Relaxed crystal structures

Ba5Ge2Te2 (Cmce), relaxed in r2SCAN:
{"group": "Cmce", "cell": {"a": 17.531, "b": 8.935, "c": 8.947}, "sites": [["Ba", "4a", 0, 0, 0], ["Ba", "16g", 0.1319, 0.1703, 0.3318], ["Ge", "8f", 0, 0.1087, 0.608], ["Te", "8d", 0.2033, 0, 0]]}

Ca5Ge2Te2 (Cmce), relaxed in r2SCAN:
{"group": "Cmce", "cell": {"a": 15.882, "b": 7.979, "c": 7.995}, "sites": [["Ca", "4a", 0, 0, 0], ["Ca", "16g", 0.1285, 0.1687, 0.3323], ["Ge", "8f", 0, 0.1193, 0.6188], ["Te", "8d", 0.2052, 0, 0]]}

Ca5Ge2Po2 (Cmce), relaxed in r2SCAN:
{"group": "Cmce", "cell": {"a": 16.193, "b": 8.055, "c": 8.073}, "sites": [["Ca", "4a", 0, 0, 0], ["Ca", "16g", 0.1254, 0.1682, 0.3321], ["Ge", "8f", 0, 0.1193, 0.6187], ["Po", "8d", 0.2059, 0, 0]]}

Sr5Ge2Te2 (Cmce), relaxed in r2SCAN:
{"group": "Cmce", "cell": {"a": 16.71, "b": 8.448, "c": 8.46}, "sites": [["Sr", "4a", 0, 0, 0], ["Sr", "16g", 0.1299, 0.1693, 0.3322], ["Ge", "8f", 0, 0.1153, 0.6149], ["Te", "8d", 0.2047, 0, 0]]}

Mg5Ge2Te2 (Cmce), relaxed in r2SCAN:
{"group": "Cmce", "cell": {"a": 15.261, "b": 7.217, "c": 7.257}, "sites": [["Mg", "4a", 0, 0, 0], ["Mg", "16g", 0.1241, 0.1666, 0.3358], ["Ge", "8f", 0, 0.1316, 0.6312], ["Te", "8d", 0.2086, 0, 0]]}

Ca5Ge2Te2 (Cmce), relaxed in r2SCANh:
{"group": "Cmce", "cell": {"a": 15.891, "b": 7.974, "c": 7.993}, "sites": [["Ca", "4a", 0, 0, 0], ["Ca", "16g", 0.1284, 0.1688, 0.3322], ["Ge", "8f", 0, 0.119, 0.6186], ["Te", "8d", 0.2054, 0, 0]]}

Sr5Ge2Po2 (Cmce), relaxed in r2SCAN:
{"group": "Cmce", "cell": {"a": 17.006, "b": 8.524, "c": 8.537}, "sites": [["Sr", "4a", 0, 0, 0], ["Sr", "16g", 0.1272, 0.1686, 0.3322], ["Ge", "8f", 0, 0.1155, 0.615], ["Po", "8d", 0.2055, 0, 0]]}

Ca5Ge2Po2 (I41/acd), relaxed in r2SCAN:
{"group": "I4_1/acd", "origin": 2, "cell": {"a": 8.064, "c": 32.386}, "sites": [["Ca", "8a", 0, 0.25, 0.375], ["Ca", "32g", 0.1684, 0.0822, 0.1877], ["Ge", "16f", 0.119, 0.369, 0.125], ["Po", "16d", 0, 0.25, 0.4779]]}

Ca5Pt2Ge2 (Cmce), relaxed in r2SCAN:
{"group": "Cmce", "cell": {"a": 15.036, "b": 7.672, "c": 7.732}, "sites": [["Ca", "4a", 0, 0, 0], ["Ca", "16g", 0.1415, 0.1747, 0.3302], ["Ge", "8f", 0, 0.1175, 0.6171], ["Pt", "8d", 0.2031, 0, 0]]}
